Relaxed structures from a DFT study of these cases:
- bis(acetylacetonato)dicarbonylruthenium adsorbed on Cu2O(100) with 5.6 bridging OH per nm² (a model of copper's native oxide)
- the reaction O-H* + Ru(acac)2(CO)2 → O-Ru(acac)(CO)2* + Hacac (Ru(acac)2(CO)2 = bis(acetylacetonato)dicarbonylruthenium) on Cu2O(100) with 5.6 bridging OH per nm² (a model of copper's native oxide)
- the reaction Ru(acac)2(CO)2 → Ru(acac)(CO)2* + acac* (Ru(acac)2(CO)2 = bis(acetylacetonato)dicarbonylruthenium) on Cu2O(100) with 5.6 bridging OH per nm² (a model of copper's native oxide)
- the reaction Ru(acac)2(CO)2 → Ru(acac)2(CO)* + CO (Ru(acac)2(CO)2 = bis(acetylacetonato)dicarbonylruthenium) on Cu2O(100) with 5.6 bridging OH per nm² (a model of copper's native oxide)

They can include metastable forms and reference structures, such as a clean host or a free molecule. Learned potentials proposed many of the starting structures, and made any amorphous part.

A slab (C7Cu64H22O44Ru), relaxed in r2SCAN+rVV10 with the first 56 atoms held:
138
Lattice="11.9648 0 0 0 11.9648 0 0 0 32.5" pbc="T T F"
H 2.984 0.804 6.008
H 8.967 0.816 6.012
H 5.975 3.802 6.002
H 11.955 3.81 6.005
H 2.991 6.791 6.003
H 8.97 6.787 6
H -0.001 9.783 6.015
H 5.982 9.79 6.003
O 5.976 2.989 6.521
O 11.957 2.994 6.521
O 2.989 5.976 6.522
O 8.971 5.975 6.521
O 5.98 8.975 6.521
O 11.962 8.967 6.53
O 2.984 11.954 6.526
O 8.966 11.963 6.525
Cu 1.565 0.014 7.71
Cu 4.402 0.014 7.711
Cu 7.549 0.019 7.712
Cu 10.384 0.017 7.71
Cu 1.411 3.013 7.706
Cu 4.558 3.011 7.706
Cu 7.394 3.013 7.707
Cu 10.54 3.014 7.707
Cu 1.57 6.001 7.706
Cu 4.406 5.999 7.708
Cu 7.552 5.999 7.706
Cu 10.388 6.001 7.708
Cu 1.416 8.988 7.714
Cu 4.563 8.997 7.706
Cu 7.397 8.995 7.708
Cu 10.542 8.988 7.713
O 5.975 0.001 8.656
O 2.984 2.988 8.651
O 8.967 2.99 8.653
O 5.98 5.982 8.652
O 11.962 5.983 8.652
O 2.992 8.972 8.655
O 8.968 8.971 8.656
O 11.957 11.963 8.655
Cu 2.983 1.487 9.714
Cu 5.978 1.505 9.71
Cu 8.969 1.488 9.714
Cu 11.958 1.503 9.708
Cu 2.985 4.491 9.708
Cu 5.98 4.481 9.716
Cu 8.97 4.493 9.71
Cu 11.96 4.482 9.714
Cu 2.989 7.469 9.715
Cu 5.978 7.486 9.708
Cu 8.969 7.469 9.718
Cu 11.961 7.485 9.71
Cu 2.986 10.476 9.71
Cu 5.977 10.464 9.718
Cu 8.969 10.476 9.71
Cu 11.958 10.46 9.715
O 0.058 2.99 10.776
O 5.922 2.991 10.787
O 2.987 5.976 10.791
O 8.97 5.979 10.787
O 0.007 8.97 10.794
O 5.999 8.97 10.797
O 2.962 11.961 10.794
O 8.954 11.962 10.795
Cu 7.44 2.962 11.813
Cu 10.508 2.951 11.803
Cu 7.469 5.987 11.85
Cu 10.481 5.994 11.839
Cu 1.509 2.973 11.9
Cu 4.458 2.979 11.897
Cu 1.507 5.986 11.883
Cu 4.473 5.986 11.877
Cu 4.502 8.95 11.868
Cu 1.48 8.96 11.889
Cu 7.488 9.014 11.883
Cu 10.49 9 11.873
Cu 1.48 11.938 11.885
Cu 4.458 11.931 11.864
Cu 7.45 11.943 11.853
Cu 10.455 11.952 11.855
O 8.98 2.915 12.811
O 5.982 5.993 12.931
O 11.963 6.003 12.929
O 2.995 8.927 12.92
O 9.001 9.077 12.944
O 5.959 11.917 12.929
O 11.937 11.918 12.94
O 2.983 2.966 12.993
Cu 9.008 4.486 13.739
Cu 11.87 1.58 13.803
Cu 8.962 7.441 13.769
Cu 3.063 1.379 13.908
Cu 8.866 1.425 13.86
Cu 5.973 1.548 13.851
Cu 6 4.407 13.858
Cu 11.916 4.425 13.858
Cu 3.009 4.547 13.921
Cu 2.987 7.377 13.905
Cu 6.021 7.55 13.908
Cu 0.061 10.329 13.879
Cu 5.989 10.356 13.904
Cu 3.031 10.485 13.883
Cu 0.016 7.517 13.973
Cu 8.881 10.578 13.982
O 8.973 5.941 14.846
O 6.001 2.977 15.034
O 11.761 2.99 14.999
O 0.233 8.947 15.046
O 8.568 0.069 15.054
O 2.973 5.967 15.097
O 5.964 8.953 15.109
O 3.077 11.904 15.061
H 9.779 6.022 15.375
H 6.844 2.963 15.506
H 0.533 2.934 15.62
H 3.78 5.981 15.626
H 3.908 11.886 15.55
H 6.749 8.963 15.677
H 9.099 0.043 15.865
Ru 11.025 9.807 16.429
C 11.955 11.407 16.406
O 0.503 0.461 16.553
O 9.942 8.001 16.588
H 7.735 6.12 16.945
H 6.95 11.791 17.088
C 8.892 7.875 17.299
O 9.433 10.83 17.318
H 9.325 5.807 17.634
C 8.471 6.481 17.666
C 8.064 8.927 17.732
C 8.323 10.297 17.66
C 11.856 9.417 17.998
C 7.243 11.275 18.009
H 7.137 8.637 18.208
H 6.369 10.791 18.437
H 7.63 0.064 18.695
H 8.024 6.467 18.66
O 0.471 9.186 18.965

A slab (C7Cu64H22O44Ru), relaxed in r2SCAN+rVV10 with the first 56 atoms held:
138
Lattice="11.9648 0 0 0 11.9648 0 0 0 32.5" pbc="T T F"
H 2.984 0.804 6.008
H 8.967 0.816 6.012
H 5.975 3.802 6.002
H 11.955 3.81 6.005
H 2.991 6.791 6.003
H 8.97 6.787 6
H -0.001 9.783 6.015
H 5.982 9.79 6.003
O 5.976 2.989 6.521
O 11.957 2.994 6.521
O 2.989 5.976 6.522
O 8.971 5.975 6.521
O 5.98 8.975 6.521
O 11.962 8.967 6.53
O 2.984 11.954 6.526
O 8.966 11.963 6.525
Cu 1.565 0.014 7.71
Cu 4.402 0.014 7.711
Cu 7.549 0.019 7.712
Cu 10.384 0.017 7.71
Cu 1.411 3.013 7.706
Cu 4.558 3.011 7.706
Cu 7.394 3.013 7.707
Cu 10.54 3.014 7.707
Cu 1.57 6.001 7.706
Cu 4.406 5.999 7.708
Cu 7.552 5.999 7.706
Cu 10.388 6.001 7.708
Cu 1.416 8.988 7.714
Cu 4.563 8.997 7.706
Cu 7.397 8.995 7.708
Cu 10.542 8.988 7.713
O 5.975 0.001 8.656
O 2.984 2.988 8.651
O 8.967 2.99 8.653
O 5.98 5.982 8.652
O 11.962 5.983 8.652
O 2.992 8.972 8.655
O 8.968 8.971 8.656
O 11.957 11.963 8.655
Cu 2.983 1.487 9.714
Cu 5.978 1.505 9.71
Cu 8.969 1.488 9.714
Cu 11.958 1.503 9.708
Cu 2.985 4.491 9.708
Cu 5.98 4.481 9.716
Cu 8.97 4.493 9.71
Cu 11.96 4.482 9.714
Cu 2.989 7.469 9.715
Cu 5.978 7.486 9.708
Cu 8.969 7.469 9.718
Cu 11.961 7.485 9.71
Cu 2.986 10.476 9.71
Cu 5.977 10.464 9.718
Cu 8.969 10.476 9.71
Cu 11.958 10.46 9.715
O 6.055 2.989 10.803
O 11.895 2.996 10.789
O 2.913 5.977 10.794
O 9.082 5.968 10.799
O 0.025 8.975 10.79
O 5.776 8.973 10.762
O 3.091 11.961 10.775
O 8.988 11.961 10.791
Cu 7.328 8.909 11.714
Cu 10.409 8.928 11.732
Cu 1.601 0.021 11.828
Cu 10.508 0.023 11.833
Cu 1.453 3.021 11.818
Cu 4.524 3.009 11.828
Cu 4.447 5.943 11.813
Cu 7.541 5.916 11.811
Cu 4.562 0.03 11.874
Cu 7.534 2.91 11.914
Cu 10.436 2.914 11.914
Cu 10.55 6.048 11.935
Cu 4.348 8.955 11.92
Cu 7.533 11.953 11.915
Cu 1.485 6.081 11.96
Cu 1.449 8.991 11.952
O 8.847 8.845 12.7
O 0.095 0.077 12.847
O 2.981 3.022 12.835
O 5.992 5.903 12.812
O 6.03 0.055 12.98
O 8.994 2.755 13.054
O 0.036 6.209 13.094
O 2.909 8.963 13.067
Cu 8.892 10.444 13.665
Cu 11.598 10.51 13.741
Cu 3.121 1.483 13.821
Cu 0.016 1.639 13.806
Cu 6.067 4.382 13.837
Cu 3.089 4.549 13.847
Cu 8.899 7.316 13.751
Cu 6.056 7.481 13.762
Cu 6.095 10.394 13.834
Cu 6.077 1.614 13.942
Cu 9 4.409 13.871
Cu 11.96 4.567 13.911
Cu 3.144 7.364 13.936
Cu 3.148 10.57 13.909
Cu 9.129 1.124 13.95
Cu 11.537 7.776 13.983
O 10.876 9.256 14.823
O 6.202 8.914 14.928
O 3.224 0.079 15.011
O 11.878 3.062 14.978
O 8.904 5.898 14.97
O 6.111 3.037 15.119
O 3.201 5.917 15.082
O 9.081 11.617 15.195
H 7.102 8.889 15.299
H 4.069 0.108 15.478
H 4.057 5.873 15.526
H 9.716 5.967 15.489
H 0.65 3.024 15.601
H 6.97 3.082 15.559
H 8.244 11.695 15.674
O 8.682 8.998 16.527
Ru 10.349 10.298 16.511
C 11.742 11.511 16.555
O 0.608 0.327 16.688
H 7.594 6.773 16.866
H 6.181 7.78 17.186
C 7.172 7.503 17.559
C 8.034 8.729 17.602
C 11.317 9.206 17.602
O 9.385 11.346 18.024
O 11.942 8.511 18.27
H 7.052 7.072 18.552
C 8.025 9.526 18.75
C 8.578 10.808 18.85
H 7.776 0.652 19.627
H 7.405 9.191 19.57
C 8.204 11.687 20.008
H 9.106 11.956 20.56
H 7.492 11.211 20.677

A slab (C12Cu64H30O46Ru), relaxed in r2SCAN+rVV10 with the first 56 atoms held:
153
Lattice="11.9648 0 0 0 11.9648 0 0 0 32.5" pbc="T T F"
H 2.984 0.804 6.008
H 8.967 0.816 6.012
H 5.975 3.802 6.002
H 11.955 3.81 6.005
H 2.991 6.791 6.003
H 8.97 6.787 6
H -0.001 9.783 6.015
H 5.982 9.79 6.003
O 5.976 2.989 6.521
O 11.957 2.994 6.521
O 2.989 5.976 6.522
O 8.971 5.975 6.521
O 5.98 8.975 6.521
O 11.962 8.967 6.53
O 2.984 11.954 6.526
O 8.966 11.963 6.525
Cu 1.565 0.014 7.71
Cu 4.402 0.014 7.711
Cu 7.549 0.019 7.712
Cu 10.384 0.017 7.71
Cu 1.411 3.013 7.706
Cu 4.558 3.011 7.706
Cu 7.394 3.013 7.707
Cu 10.54 3.014 7.707
Cu 1.57 6.001 7.706
Cu 4.406 5.999 7.708
Cu 7.552 5.999 7.706
Cu 10.388 6.001 7.708
Cu 1.416 8.988 7.714
Cu 4.563 8.997 7.706
Cu 7.397 8.995 7.708
Cu 10.542 8.988 7.713
O 5.975 0.001 8.656
O 2.984 2.988 8.651
O 8.967 2.99 8.653
O 5.98 5.982 8.652
O 11.962 5.983 8.652
O 2.992 8.972 8.655
O 8.968 8.971 8.656
O 11.957 11.963 8.655
Cu 2.983 1.487 9.714
Cu 5.978 1.505 9.71
Cu 8.969 1.488 9.714
Cu 11.958 1.503 9.708
Cu 2.985 4.491 9.708
Cu 5.98 4.481 9.716
Cu 8.97 4.493 9.71
Cu 11.96 4.482 9.714
Cu 2.989 7.469 9.715
Cu 5.978 7.486 9.708
Cu 8.969 7.469 9.718
Cu 11.961 7.485 9.71
Cu 2.986 10.476 9.71
Cu 5.977 10.464 9.718
Cu 8.969 10.476 9.71
Cu 11.958 10.46 9.715
O 8.938 0.001 10.786
O 0.019 2.991 10.79
O 6.045 2.986 10.789
O 3.003 5.98 10.776
O 8.99 5.974 10.789
O 0.149 8.972 10.796
O 5.798 8.969 10.802
O 2.952 11.96 10.781
Cu 7.401 8.973 11.719
Cu 10.516 8.994 11.716
Cu 10.441 0.061 11.847
Cu 1.538 3.007 11.832
Cu 4.551 2.991 11.85
Cu 4.551 5.943 11.756
Cu 1.491 5.984 11.809
Cu 10.502 5.968 11.844
Cu 7.43 11.941 11.848
Cu 1.463 0.039 11.856
Cu 7.539 2.973 11.867
Cu 10.515 2.991 11.894
Cu 7.489 5.948 11.852
Cu 4.415 11.921 11.886
Cu 1.547 8.909 12.03
Cu 4.4 8.91 12.049
O 8.961 8.992 12.699
O 11.938 0.137 12.921
O 3.048 3.044 12.896
O 5.975 5.917 12.915
O 0.039 5.999 12.919
O 5.925 11.915 12.92
O 9.022 2.973 12.964
O 2.962 8.846 13.221
Cu 3.011 4.742 13.613
Cu 9.018 7.442 13.72
Cu 11.703 7.621 13.74
Cu 8.949 10.536 13.735
Cu 2.922 1.48 13.833
Cu 6.113 4.343 13.848
Cu 6.346 7.499 13.771
Cu 6.261 10.338 13.802
Cu 11.677 10.487 13.76
Cu 2.825 10.591 13.798
Cu 8.979 1.386 13.885
Cu 6.064 1.514 13.854
Cu 0.141 1.671 13.921
Cu 0.214 4.446 13.883
Cu 9.047 4.569 13.866
O 3.335 6.272 14.671
H 4.311 6.347 14.672
O 11.309 9.043 14.85
O 6.635 8.908 14.902
O 2.622 0.065 14.963
O 6.139 2.929 15.039
O 9.043 6.047 14.962
O 8.904 11.898 15.019
O 0.282 3.075 15.121
Cu 2.744 8.095 15.109
H 6.994 2.917 15.49
H 9.856 6.089 15.482
H 5.867 8.881 15.528
H 0.059 9.066 15.523
H 9.716 11.844 15.54
H 1.14 3.073 15.569
H 3.254 11.941 15.686
O 4.376 9.038 16.188
O 1.585 9.171 16.211
C 0.899 6.1 16.514
H 4.45 1.622 16.603
H 7.439 5.971 16.632
O 11.711 6.117 16.558
Ru 2.744 6.134 16.693
H 0.316 11.473 16.824
O 2.941 4.076 16.901
O 4.789 6.311 16.913
H 6.138 10.897 16.968
C 1.817 10.028 17.134
C 4.291 9.849 17.151
H 2.87 1.679 17.425
C 3.98 3.515 17.393
C 5.551 5.436 17.446
C 3.904 2.018 17.467
C 6.972 5.866 17.62
C 0.604 10.769 17.613
C 3.071 10.34 17.655
C 5.584 10.347 17.736
C 5.164 4.138 17.79
H 11.736 10.08 17.762
H 6.207 9.493 18.01
H 7.004 6.851 18.086
H 5.924 3.497 18.215
H 7.55 5.155 18.208
H 4.39 1.645 18.369
C 2.439 6.543 18.462
H 3.106 11.046 18.472
H 0.795 11.327 18.528
H 5.435 10.986 18.605
O 2.278 6.849 19.559

A slab (Cu64H16O40), relaxed in r2SCAN+rVV10 with the first 56 atoms held:
120
Lattice="11.9648 0 0 0 11.9648 0 0 0 32.5" pbc="T T F"
H 2.984 0.804 6.008
H 8.967 0.816 6.012
H 5.975 3.802 6.002
H 11.955 3.81 6.005
H 2.991 6.791 6.003
H 8.97 6.787 6
H -0.001 9.783 6.015
H 5.982 9.79 6.003
O 5.976 2.989 6.521
O 11.957 2.994 6.521
O 2.989 5.976 6.522
O 8.971 5.975 6.521
O 5.98 8.975 6.521
O 11.962 8.967 6.53
O 2.984 11.954 6.526
O 8.966 11.963 6.525
Cu 1.565 0.014 7.71
Cu 4.402 0.014 7.711
Cu 7.549 0.019 7.712
Cu 10.384 0.017 7.71
Cu 1.411 3.013 7.706
Cu 4.558 3.011 7.706
Cu 7.394 3.013 7.707
Cu 10.54 3.014 7.707
Cu 1.57 6.001 7.706
Cu 4.406 5.999 7.708
Cu 7.552 5.999 7.706
Cu 10.388 6.001 7.708
Cu 1.416 8.988 7.714
Cu 4.563 8.997 7.706
Cu 7.397 8.995 7.708
Cu 10.542 8.988 7.713
O 5.975 0.001 8.656
O 2.984 2.988 8.651
O 8.967 2.99 8.653
O 5.98 5.982 8.652
O 11.962 5.983 8.652
O 2.992 8.972 8.655
O 8.968 8.971 8.656
O 11.957 11.963 8.655
Cu 2.983 1.487 9.714
Cu 5.978 1.505 9.71
Cu 8.969 1.488 9.714
Cu 11.958 1.503 9.708
Cu 2.985 4.491 9.708
Cu 5.98 4.481 9.716
Cu 8.97 4.493 9.71
Cu 11.96 4.482 9.714
Cu 2.989 7.469 9.715
Cu 5.978 7.486 9.708
Cu 8.969 7.469 9.718
Cu 11.961 7.485 9.71
Cu 2.986 10.476 9.71
Cu 5.977 10.464 9.718
Cu 8.969 10.476 9.71
Cu 11.958 10.46 9.715
O 5.965 2.99 10.792
O 11.95 2.989 10.788
O 3.011 5.978 10.791
O 8.973 5.978 10.793
O 5.98 8.971 10.79
O 11.958 8.969 10.792
O 2.969 11.962 10.79
O 8.978 11.963 10.788
Cu 4.463 0 11.858
Cu 7.48 -0.001 11.852
Cu 1.47 2.99 11.869
Cu 4.468 2.991 11.862
Cu 7.452 2.994 11.87
Cu 10.455 2.985 11.859
Cu 1.52 5.962 11.863
Cu 4.503 5.979 11.869
Cu 7.49 5.978 11.88
Cu 10.472 5.969 11.859
Cu 1.486 8.962 11.863
Cu 4.49 8.974 11.866
Cu 7.47 8.976 11.864
Cu 10.468 8.967 11.869
Cu 10.459 11.949 11.876
Cu 1.48 11.954 11.868
O 5.971 -0.001 12.902
O 2.969 3.001 12.93
O 8.955 2.998 12.925
O 0.016 5.943 12.915
O 5.996 5.979 12.949
O 2.987 8.98 12.928
O 8.968 8.982 12.927
O 11.954 11.93 12.944
Cu 2.958 1.422 13.865
Cu 8.946 1.429 13.874
Cu 11.931 1.546 13.875
Cu 5.959 1.564 13.858
Cu 5.947 4.402 13.889
Cu 11.92 4.382 13.88
Cu 3.023 4.573 13.878
Cu 8.994 4.563 13.885
Cu 3.03 7.41 13.878
Cu 8.971 7.41 13.871
Cu 0.008 7.514 13.861
Cu 5.983 7.559 13.887
Cu 0.009 10.356 13.889
Cu 5.985 10.4 13.86
Cu 2.953 10.548 13.882
Cu 8.962 10.552 13.876
O 2.976 0.008 15.061
O 9.002 0.011 15.052
O 5.965 2.969 15.058
O 11.942 2.961 15.062
O 3.024 5.994 15.066
O 8.933 5.991 15.05
O 11.939 8.922 15.055
O 6.022 8.992 15.054
H 2.158 0.033 15.572
H 8.212 0.001 15.606
H 5.149 2.939 15.572
H 11.125 2.938 15.576
H 3.854 5.99 15.56
H 9.715 6.028 15.613
H 0.779 8.896 15.587
H 5.22 9.018 15.59

A slab (C11Cu64H30O45Ru), relaxed in r2SCAN+rVV10 with the first 56 atoms held:
151
Lattice="11.9648 0 0 0 11.9648 0 0 0 32.5" pbc="T T F"
H 2.984 0.804 6.008
H 8.967 0.816 6.012
H 5.975 3.802 6.002
H 11.955 3.81 6.005
H 2.991 6.791 6.003
H 8.97 6.787 6
H -0.001 9.783 6.015
H 5.982 9.79 6.003
O 5.976 2.989 6.521
O 11.957 2.994 6.521
O 2.989 5.976 6.522
O 8.971 5.975 6.521
O 5.98 8.975 6.521
O 11.962 8.967 6.53
O 2.984 11.954 6.526
O 8.966 11.963 6.525
Cu 1.565 0.014 7.71
Cu 4.402 0.014 7.711
Cu 7.549 0.019 7.712
Cu 10.384 0.017 7.71
Cu 1.411 3.013 7.706
Cu 4.558 3.011 7.706
Cu 7.394 3.013 7.707
Cu 10.54 3.014 7.707
Cu 1.57 6.001 7.706
Cu 4.406 5.999 7.708
Cu 7.552 5.999 7.706
Cu 10.388 6.001 7.708
Cu 1.416 8.988 7.714
Cu 4.563 8.997 7.706
Cu 7.397 8.995 7.708
Cu 10.542 8.988 7.713
O 5.975 0.001 8.656
O 2.984 2.988 8.651
O 8.967 2.99 8.653
O 5.98 5.982 8.652
O 11.962 5.983 8.652
O 2.992 8.972 8.655
O 8.968 8.971 8.656
O 11.957 11.963 8.655
Cu 2.983 1.487 9.714
Cu 5.978 1.505 9.71
Cu 8.969 1.488 9.714
Cu 11.958 1.503 9.708
Cu 2.985 4.491 9.708
Cu 5.98 4.481 9.716
Cu 8.97 4.493 9.71
Cu 11.96 4.482 9.714
Cu 2.989 7.469 9.715
Cu 5.978 7.486 9.708
Cu 8.969 7.469 9.718
Cu 11.961 7.485 9.71
Cu 2.986 10.476 9.71
Cu 5.977 10.464 9.718
Cu 8.969 10.476 9.71
Cu 11.958 10.46 9.715
O 6.01 2.989 10.79
O 11.908 2.991 10.783
O 3.063 5.978 10.782
O 9.022 5.978 10.795
O 5.977 8.968 10.796
O 11.906 8.969 10.786
O 3.017 11.963 10.795
O 8.907 11.962 10.793
Cu 1.499 0.024 11.836
Cu 1.456 2.949 11.817
Cu 4.506 2.941 11.839
Cu 4.582 5.971 11.824
Cu 1.452 9.033 11.824
Cu 10.405 0.015 11.855
Cu 7.479 2.987 11.891
Cu 10.431 2.977 11.878
Cu 1.579 5.976 11.859
Cu 7.553 5.973 11.896
Cu 10.535 5.974 11.851
Cu 4.478 9.022 11.862
Cu 7.451 8.952 11.895
Cu 10.421 8.978 11.87
Cu 4.49 11.929 11.902
Cu 7.445 11.91 11.913
O 2.97 2.907 12.848
O 11.937 0.052 12.866
O 0.082 5.968 12.914
O 6.047 5.956 12.945
O 2.946 9.104 12.886
O 8.956 2.988 12.978
O 8.943 8.963 12.964
O 5.962 11.854 13.007
Cu 3.06 4.514 13.712
Cu 3.01 7.498 13.758
Cu 0.102 7.562 13.827
Cu 0.008 10.464 13.833
Cu 3.032 1.397 13.881
Cu 8.956 1.408 13.913
Cu 5.983 1.484 13.916
Cu 0.034 1.584 13.865
Cu 0.123 4.408 13.881
Cu 6.07 4.361 13.87
Cu 9.186 4.558 13.899
Cu 9.167 7.394 13.888
Cu 6.059 7.523 13.909
Cu 8.976 10.536 13.909
Cu 2.953 10.618 13.923
Cu 5.903 10.301 13.995
O 3.388 5.994 14.811
H 4.366 6.017 14.855
O 6.095 2.936 15.048
O 11.933 9.012 14.953
O 3.099 0.041 15.129
O 0.195 2.984 15.051
O 9.394 5.98 15.058
O 9.018 11.954 15.091
O 5.993 8.874 15.159
H 10.306 6 15.381
H 5.334 2.986 15.641
H 0.664 9.023 15.63
H 8.219 11.945 15.633
H 2.341 0.134 15.718
H 11.423 3.006 15.674
H 5.223 8.724 15.731
O 5.121 5.557 16.746
H 7.506 4.556 16.833
H 3.879 10.431 16.797
O 2.831 2.809 16.903
C 2.879 3.97 16.895
Ru 3.114 5.771 16.915
H 7.648 6.295 16.853
H 10.672 7.946 16.867
O 1.114 6.207 17.035
O 3.598 7.813 16.962
C 0.671 7.323 17.441
C 2.789 8.696 17.413
C 7.339 5.438 17.456
H 10.737 6.383 17.718
C 11.152 7.388 17.678
C 1.425 8.502 17.651
C 3.408 10.032 17.699
C 5.882 5.55 17.773
H 0.879 9.346 18.054
H 2.688 10.761 18.068
H 7.956 5.383 18.351
H 4.198 9.897 18.443
H 10.93 7.912 18.608
O 3.07 5.868 18.926
C 5.454 5.642 19.103
C 4.151 5.81 19.597
H 6.237 5.614 19.848
C 3.948 5.948 21.08
H 3.464 6.904 21.288
H 3.269 5.165 21.424
H 4.882 5.888 21.634

A slab (C11Cu64H30O45Ru), relaxed in r2SCAN+rVV10 with the first 56 atoms held:
151
Lattice="11.9648 0 0 0 11.9648 0 0 0 32.5" pbc="T T F"
H 2.984 0.804 6.008
H 8.967 0.816 6.012
H 5.975 3.802 6.002
H 11.955 3.81 6.005
H 2.991 6.791 6.003
H 8.97 6.787 6
H -0.001 9.783 6.015
H 5.982 9.79 6.003
O 5.976 2.989 6.521
O 11.957 2.994 6.521
O 2.989 5.976 6.522
O 8.971 5.975 6.521
O 5.98 8.975 6.521
O 11.962 8.967 6.53
O 2.984 11.954 6.526
O 8.966 11.963 6.525
Cu 1.565 0.014 7.71
Cu 4.402 0.014 7.711
Cu 7.549 0.019 7.712
Cu 10.384 0.017 7.71
Cu 1.411 3.013 7.706
Cu 4.558 3.011 7.706
Cu 7.394 3.013 7.707
Cu 10.54 3.014 7.707
Cu 1.57 6.001 7.706
Cu 4.406 5.999 7.708
Cu 7.552 5.999 7.706
Cu 10.388 6.001 7.708
Cu 1.416 8.988 7.714
Cu 4.563 8.997 7.706
Cu 7.397 8.995 7.708
Cu 10.542 8.988 7.713
O 5.975 0.001 8.656
O 2.984 2.988 8.651
O 8.967 2.99 8.653
O 5.98 5.982 8.652
O 11.962 5.983 8.652
O 2.992 8.972 8.655
O 8.968 8.971 8.656
O 11.957 11.963 8.655
Cu 2.983 1.487 9.714
Cu 5.978 1.505 9.71
Cu 8.969 1.488 9.714
Cu 11.958 1.503 9.708
Cu 2.985 4.491 9.708
Cu 5.98 4.481 9.716
Cu 8.97 4.493 9.71
Cu 11.96 4.482 9.714
Cu 2.989 7.469 9.715
Cu 5.978 7.486 9.708
Cu 8.969 7.469 9.718
Cu 11.961 7.485 9.71
Cu 2.986 10.476 9.71
Cu 5.977 10.464 9.718
Cu 8.969 10.476 9.71
Cu 11.958 10.46 9.715
O 6.014 2.989 10.789
O 11.906 2.992 10.782
O 3.058 5.978 10.783
O 9.022 5.978 10.794
O 5.971 8.968 10.797
O 11.911 8.969 10.787
O 3.021 11.963 10.794
O 8.904 11.962 10.793
Cu 1.5 0.02 11.832
Cu 4.508 2.94 11.837
Cu 1.457 2.951 11.811
Cu 4.575 5.975 11.826
Cu 1.455 9.027 11.828
Cu 10.405 0.015 11.853
Cu 7.482 2.987 11.89
Cu 10.432 2.98 11.881
Cu 1.576 5.976 11.863
Cu 7.552 5.976 11.893
Cu 10.532 5.975 11.853
Cu 4.474 9.015 11.867
Cu 7.448 8.953 11.891
Cu 10.424 8.979 11.868
Cu 4.491 11.929 11.905
Cu 7.442 11.911 11.916
O 2.971 2.907 12.841
O 11.938 0.052 12.861
O 0.078 5.97 12.917
O 6.045 5.962 12.941
O 2.946 9.087 12.897
O 8.957 2.989 12.98
O 8.943 8.964 12.957
O 5.961 11.858 13.013
Cu 3.061 4.508 13.714
Cu 3.016 7.48 13.769
Cu 0.095 7.563 13.831
Cu 0.01 10.465 13.83
Cu 3.025 1.4 13.877
Cu 8.957 1.408 13.912
Cu 5.992 1.492 13.917
Cu 0.03 1.584 13.864
Cu 0.111 4.41 13.883
Cu 6.087 4.37 13.867
Cu 9.171 4.561 13.901
Cu 9.155 7.397 13.887
Cu 6.05 7.525 13.91
Cu 8.972 10.535 13.905
Cu 2.949 10.61 13.922
Cu 5.897 10.305 13.999
O 3.383 5.975 14.828
H 4.361 5.993 14.882
O 6.119 2.946 15.045
O 0.189 2.984 15.049
O 11.932 9.017 14.953
O 3.085 0.041 15.121
O 9.365 5.985 15.062
O 9.017 11.952 15.089
O 5.983 8.876 15.161
H 10.271 6.002 15.402
H 5.365 3.005 15.647
H 0.664 9.027 15.63
H 8.218 11.944 15.631
H 2.322 0.135 15.705
H 11.423 3.002 15.679
H 5.213 8.724 15.733
O 5.102 5.529 16.773
H 3.894 10.428 16.782
C 2.832 3.969 16.942
H 7.485 4.524 16.886
Ru 3.097 5.768 16.935
H 7.634 6.262 16.865
H 10.673 7.954 16.857
O 2.756 2.811 16.97
O 1.1 6.226 17.048
O 3.602 7.804 16.968
C 2.803 8.699 17.414
C 7.319 5.422 17.489
C 0.67 7.348 17.451
C 11.152 7.43 17.69
C 1.437 8.52 17.654
C 3.436 10.03 17.691
C 5.862 5.546 17.8
H 10.733 6.429 17.774
H 0.901 9.371 18.055
H 2.726 10.763 18.071
H 7.934 5.385 18.385
H 4.235 9.89 18.423
H 10.934 7.997 18.596
O 3.049 5.887 18.944
C 5.433 5.673 19.127
C 4.13 5.846 19.617
H 6.216 5.665 19.873
C 3.924 6.001 21.098
H 3.323 6.891 21.287
H 3.357 5.146 21.472
H 4.863 6.071 21.642
